Relaxed structures: C2/m TiO(001) on P2/c Lu2WO6(100)

3 cells of TiO(001) on 1 of Lu2WO6(100), with [1-10] along [010]; the film is strained by +2.5% and −1.9% in the plane and −0.6% along its normal. The learned potential PET-MAD placed the film on the substrate, for up to three pairs of terminations. DFT then relaxed up to 6 Å on each side of the interface, with the rest of the substrate held and the rest of the film rigid, and the same atoms of each slab alone.

The strained slab of C2/m TiO(001) alone (45 O and 45 Ti atoms), relaxed in r2SCAN+rVV10:
90
Lattice="5.2086 0 0 0 11.1055 0 0 0 28.8" pbc="T T F"
O 4.936 0.874 6.707
O 3.2 4.577 6.707
O 1.464 8.278 6.708
Ti 1.291 1.549 7.39
Ti 4.763 5.25 7.39
Ti 3.027 8.953 7.39
O 0.524 3.458 7.459
O 3.997 7.16 7.459
O 2.26 10.862 7.459
Ti 3.991 0.51 8.188
Ti 2.255 4.212 8.188
Ti 0.519 7.914 8.188
O 2.938 2.277 8.387
O 1.202 5.979 8.387
O 4.674 9.681 8.387
Ti 4.713 3.025 9.243
Ti 2.977 6.727 9.243
Ti 1.241 10.429 9.243
O 2.995 0.069 10.081
O 1.259 3.77 10.081
O 4.731 7.472 10.081
Ti 1.876 1.81 10.177
Ti 0.14 5.512 10.177
Ti 3.612 9.213 10.177
Ti 4.697 0.805 11.035
Ti 2.961 4.507 11.035
Ti 1.225 8.209 11.035
O 3.673 2.584 11.053
O 1.937 6.286 11.053
O 0.2 9.988 11.053
O 1.147 1.495 11.984
O 4.62 5.197 11.984
O 2.884 8.899 11.984
O 3.776 0.399 12.91
O 2.04 4.1 12.91
O 0.304 7.802 12.91
Ti 2.833 2.232 12.975
Ti 1.097 5.934 12.975
Ti 4.569 9.636 12.975
Ti 0.37 1.125 13.77
Ti 3.843 4.827 13.77
Ti 2.106 8.529 13.77
O 4.574 2.95 13.882
O 2.838 6.652 13.882
O 1.102 10.354 13.882
Ti 1.096 3.693 14.749
Ti 4.568 7.395 14.749
Ti 2.832 11.097 14.749
O 4.561 0.741 15.615
O 2.825 4.442 15.615
O 1.089 8.144 15.615
Ti 3.557 2.566 15.721
Ti 1.82 6.268 15.721
Ti 0.084 9.97 15.721
Ti 1.092 1.452 16.524
Ti 4.564 5.154 16.524
Ti 2.828 8.856 16.524
O 0.146 3.285 16.587
O 3.619 6.987 16.587
O 1.882 10.688 16.587
O 2.773 2.188 17.504
O 1.037 5.889 17.504
O 4.509 9.591 17.504
O 0.215 1.086 18.416
Ti 4.47 2.899 18.437
O 3.687 4.788 18.416
Ti 2.734 6.601 18.437
O 1.951 8.49 18.416
Ti 0.998 10.302 18.437
Ti 1.977 1.848 19.327
O 1.031 3.663 19.308
Ti 0.24 5.55 19.327
O 4.503 7.365 19.308
Ti 3.713 9.251 19.327
O 2.767 11.067 19.308
Ti 4.502 0.705 20.303
Ti 2.765 4.407 20.303
Ti 1.029 8.108 20.303
Ti 0.172 3.293 21.125
Ti 3.645 6.995 21.125
Ti 1.908 10.697 21.125
O 1 1.425 21.21
O 4.473 5.126 21.21
O 2.736 8.828 21.21
Ti 2.68 2.168 21.954
Ti 0.943 5.87 21.954
Ti 4.416 9.572 21.954
O 3.547 0.312 22.151
O 1.811 4.014 22.151
O 0.075 7.715 22.151
